Relaxed structures: Sr2GeTe4

One point defect at a time was put into Sr2GeTe4: Ge vacancy; Te vacancy (site 1 of 3); Te vacancy (site 2 of 3). The perfect cell has 28 atoms. Its lattice was held, and the atoms relaxed.

Sr2GeTe4 (Ama2), relaxed in HSE06:
{"group": "Ama2", "cell": {"a": 11.207, "b": 11.398, "c": 7.959}, "sites": [["Ge", "4b", 0.25, 0.2759, 0.9657], ["Sr", "4a", 0, 0, 0.0021], ["Sr", "4b", 0.25, 0.1966, 0.4432], ["Te", "4b", 0.25, 0.0747, 0.8111], ["Te", "4b", 0.25, 0.433, 0.7292], ["Te", "8c", 0.0589, 0.2817, 0.1484]]}

A neutral Ge vacancy in Sr2GeTe4 (Ama2), 28-atom cell, relaxed in HSE06:
27
Lattice="0 0 7.9594 11.2074 0 0 0 11.3976 0" pbc="T T T"
Te 0.699 3.368 0.875
Te 4.905 3.368 0.875
Te 6.241 8.081 1.411
Te 10.57 8.081 1.411
Te 2.802 10.621 1.378
Te 8.406 0.651 1.717
Te 8.406 4.742 2.39
Sr 2.802 2.128 3.122
Ge 8.406 2.439 3.592
Sr 8.406 9.145 3.664
Te 2.802 9.022 3.93
Sr 5.714 5.666 4.042
Sr 11.098 5.666 4.042
Te 6.252 2.352 5.019
Te 10.559 2.352 5.019
Te 2.802 4.988 5.493
Te 0.471 8.599 5.538
Te 5.132 8.599 5.538
Te 8.406 6.253 5.943
Te 2.802 0.858 6.061
Te 8.406 10.3 6.647
Ge 2.802 3.117 7.321
Sr 8.406 3.264 7.431
Sr 2.802 7.704 7.702
Sr 0.072 11.352 7.752
Sr 5.532 11.352 7.752
Ge 8.406 8 7.888

A neutral Ge vacancy in Sr2GeTe4 (Ama2), 28-atom cell, relaxed in PBEsol:
27
Lattice="0 0 7.869 11.0129 0 0 0 11.07 0" pbc="T T T"
Te 0.621 3.316 0.945
Te 4.885 3.316 0.945
Te 6.052 7.86 1.358
Te 10.467 7.86 1.358
Te 2.753 10.324 1.429
Te 8.26 0.597 1.672
Te 8.26 4.666 2.323
Sr 2.753 2.131 3.179
Ge 8.26 2.366 3.578
Sr 8.26 8.827 3.591
Te 2.753 8.61 3.845
Sr 5.547 5.533 3.913
Sr 10.972 5.533 3.913
Te 6.063 2.243 4.972
Te 10.457 2.243 4.972
Te 2.753 4.869 5.434
Te 0.388 8.414 5.478
Te 5.118 8.414 5.478
Te 8.26 6.025 5.732
Te 2.753 0.749 6.057
Te 8.26 10.059 6.515
Ge 2.753 3.033 7.318
Sr 8.26 3.149 7.311
Sr 2.753 7.454 7.625
Ge 8.26 7.726 7.748
Sr 0.046 11.044 7.731
Sr 5.46 11.044 7.731

A neutral Ge vacancy in Sr2GeTe4 (Ama2), 28-atom cell, relaxed in r2SCAN:
27
Lattice="0 0 7.9867 11.2035 0 0 0 11.39 0" pbc="T T T"
Te 0.69 3.39 0.894
Te 4.912 3.39 0.894
Te 6.224 8.076 1.41
Te 10.582 8.076 1.41
Te 2.801 10.625 1.404
Te 8.403 0.641 1.73
Te 8.403 4.738 2.387
Sr 2.801 2.152 3.162
Ge 8.403 2.435 3.608
Sr 8.403 9.129 3.678
Te 2.801 8.963 3.908
Sr 5.703 5.669 4.036
Sr 11.102 5.669 4.036
Te 6.237 2.335 5.031
Te 10.569 2.335 5.031
Te 2.801 4.986 5.506
Te 0.457 8.607 5.548
Te 5.145 8.607 5.548
Te 8.403 6.23 5.959
Te 2.801 0.854 6.107
Te 8.403 10.302 6.658
Ge 2.801 3.126 7.364
Sr 8.403 3.253 7.453
Sr 2.801 7.684 7.732
Sr 0.064 11.345 7.789
Sr 5.537 11.345 7.789
Ge 8.403 7.992 7.908

A neutral Te vacancy (site 1 of 3) in Sr2GeTe4 (Ama2), 28-atom cell, relaxed in HSE06:
27
Lattice="0 0 7.9594 11.2074 0 0 0 11.3976 0" pbc="T T T"
Sr 0.001 0.102 0.006
Sr 5.603 0.102 0.006
Te 0.721 3.177 1.181
Te 4.883 3.177 1.181
Te 6.252 8.218 1.157
Te 10.559 8.218 1.157
Te 2.802 10.75 1.724
Te 8.406 0.719 1.858
Te 2.802 6.607 2.424
Te 8.406 4.795 2.615
Sr 8.406 9.139 3.526
Sr 2.802 2.247 3.579
Ge 2.802 8.91 3.599
Ge 8.406 2.465 3.781
Sr 0.062 5.688 4.027
Sr 5.542 5.688 4.027
Te 0.702 9.072 5.109
Te 4.902 9.072 5.109
Te 6.255 2.497 5.269
Te 10.556 2.497 5.269
Te 2.802 4.813 5.847
Te 8.406 6.487 5.805
Te 8.406 10.58 6.452
Sr 2.802 7.851 7.412
Ge 2.802 2.666 7.519
Sr 8.406 3.502 7.621
Ge 8.406 8.285 7.68

A neutral Te vacancy (site 1 of 3) in Sr2GeTe4 (Ama2), 28-atom cell, relaxed in PBEsol:
27
Lattice="0 0 7.869 11.0129 0 0 0 11.07 0" pbc="T T T"
Te 0.653 3.161 1.225
Te 4.853 3.161 1.225
Te 6.071 7.916 1.16
Te 10.448 7.916 1.16
Te 2.753 10.481 1.639
Te 8.26 0.64 1.747
Te 2.753 6.37 2.37
Te 8.26 4.675 2.581
Sr 8.26 8.838 3.462
Sr 2.753 2.156 3.573
Ge 2.753 8.675 3.568
Ge 8.26 2.325 3.746
Sr 0.066 5.537 3.98
Sr 5.44 5.537 3.98
Te 0.626 8.892 5.06
Te 4.88 8.892 5.06
Te 6.076 2.395 5.228
Te 10.443 2.395 5.228
Te 8.26 6.254 5.696
Te 2.753 4.683 5.793
Te 8.26 10.306 6.361
Sr 2.753 7.683 7.323
Ge 2.753 2.577 7.518
Sr 8.26 3.377 7.524
Ge 8.26 8.008 7.622
Sr 0.038 0.122 7.828
Sr 5.468 0.122 7.828

A neutral Te vacancy (site 1 of 3) in Sr2GeTe4 (Ama2), 28-atom cell, relaxed in r2SCAN:
27
Lattice="0 0 7.9867 11.2035 0 0 0 11.39 0" pbc="T T T"
Te 0.714 3.189 1.195
Te 4.888 3.189 1.195
Te 6.239 8.193 1.159
Te 10.567 8.193 1.159
Te 2.801 10.749 1.724
Te 8.403 0.703 1.865
Te 2.801 6.599 2.426
Te 8.403 4.796 2.615
Sr 8.403 9.121 3.537
Sr 2.801 2.234 3.609
Ge 2.801 8.905 3.611
Ge 8.403 2.459 3.792
Sr 0.062 5.686 4.037
Sr 5.54 5.686 4.037
Te 0.693 9.09 5.123
Te 4.909 9.09 5.123
Te 6.24 2.487 5.284
Te 10.565 2.487 5.284
Te 8.403 6.467 5.832
Te 2.801 4.823 5.879
Te 8.403 10.57 6.468
Sr 2.801 7.861 7.44
Ge 2.801 2.671 7.559
Sr 8.403 3.493 7.646
Ge 8.403 8.271 7.711
Sr 0.009 0.108 7.98
Sr 5.593 0.108 7.98

A neutral Te vacancy (site 2 of 3) in Sr2GeTe4 (Ama2), 28-atom cell, relaxed in HSE06:
27
Lattice="0 0 7.9594 11.2074 0 0 0 11.3976 0" pbc="T T T"
Te 6.251 8.233 1.18
Te 10.561 8.233 1.18
Te 0.696 2.989 1.286
Te 4.907 2.989 1.286
Te 8.406 0.765 1.842
Te 8.406 4.875 2.513
Te 2.802 6.785 2.465
Sr 8.406 9.126 3.547
Ge 2.802 9.307 3.523
Sr 2.802 2.154 3.712
Ge 8.406 2.567 3.715
Sr 0.049 5.806 3.977
Sr 5.554 5.806 3.977
Te 6.267 2.542 5.19
Te 10.544 2.542 5.19
Te 0.672 8.921 5.169
Te 4.932 8.921 5.169
Te 2.802 4.764 5.827
Te 8.406 6.481 5.838
Te 8.406 10.599 6.387
Te 2.802 0.628 6.586
Sr 2.802 7.741 7.311
Sr 8.406 3.487 7.55
Ge 8.406 8.322 7.673
Ge 2.802 2.97 7.753
Sr 5.695 11.352 7.83
Sr 11.116 11.352 7.83

A neutral Te vacancy (site 2 of 3) in Sr2GeTe4 (Ama2), 28-atom cell, relaxed in PBEsol:
27
Lattice="0 0 7.869 11.0129 0 0 0 11.07 0" pbc="T T T"
Te 6.049 7.883 1.162
Te 10.47 7.883 1.162
Te 0.634 2.997 1.311
Te 4.873 2.997 1.311
Te 8.26 0.668 1.799
Te 2.753 6.773 2.426
Te 8.26 4.739 2.473
Sr 8.26 8.803 3.485
Ge 2.753 9.254 3.532
Sr 2.753 1.945 3.631
Ge 8.26 2.436 3.718
Sr 0.064 5.616 3.9
Sr 5.442 5.616 3.9
Te 0.594 8.768 5.104
Te 4.913 8.768 5.104
Te 6.082 2.408 5.16
Te 10.437 2.408 5.16
Te 2.753 4.656 5.671
Te 8.26 6.241 5.713
Te 8.26 10.337 6.303
Te 2.753 0.557 6.543
Sr 2.753 7.587 7.17
Sr 8.26 3.33 7.453
Ge 8.26 8.046 7.605
Ge 2.753 2.928 7.682
Sr 5.588 11.005 7.801
Sr 10.931 11.005 7.801

A neutral Te vacancy (site 2 of 3) in Sr2GeTe4 (Ama2), 28-atom cell, relaxed in r2SCAN:
27
Lattice="0 0 7.9867 11.2035 0 0 0 11.39 0" pbc="T T T"
Te 6.233 8.211 1.168
Te 10.572 8.211 1.168
Te 0.687 3.008 1.315
Te 4.915 3.008 1.315
Te 8.403 0.746 1.874
Te 2.801 6.769 2.436
Te 8.403 4.873 2.522
Ge 2.801 9.302 3.488
Sr 8.403 9.098 3.553
Sr 2.801 2.128 3.746
Ge 8.403 2.563 3.746
Sr 0.059 5.793 3.984
Sr 5.542 5.793 3.984
Te 0.664 8.94 5.144
Te 4.937 8.94 5.144
Te 6.253 2.53 5.222
Te 10.552 2.53 5.222
Te 2.801 4.776 5.861
Te 8.403 6.46 5.861
Te 8.403 10.598 6.391
Te 2.801 0.619 6.641
Sr 2.801 7.783 7.321
Sr 8.403 3.48 7.586
Ge 8.403 8.317 7.692
Ge 2.801 2.977 7.806
Sr 5.704 11.351 7.874
Sr 11.101 11.351 7.874
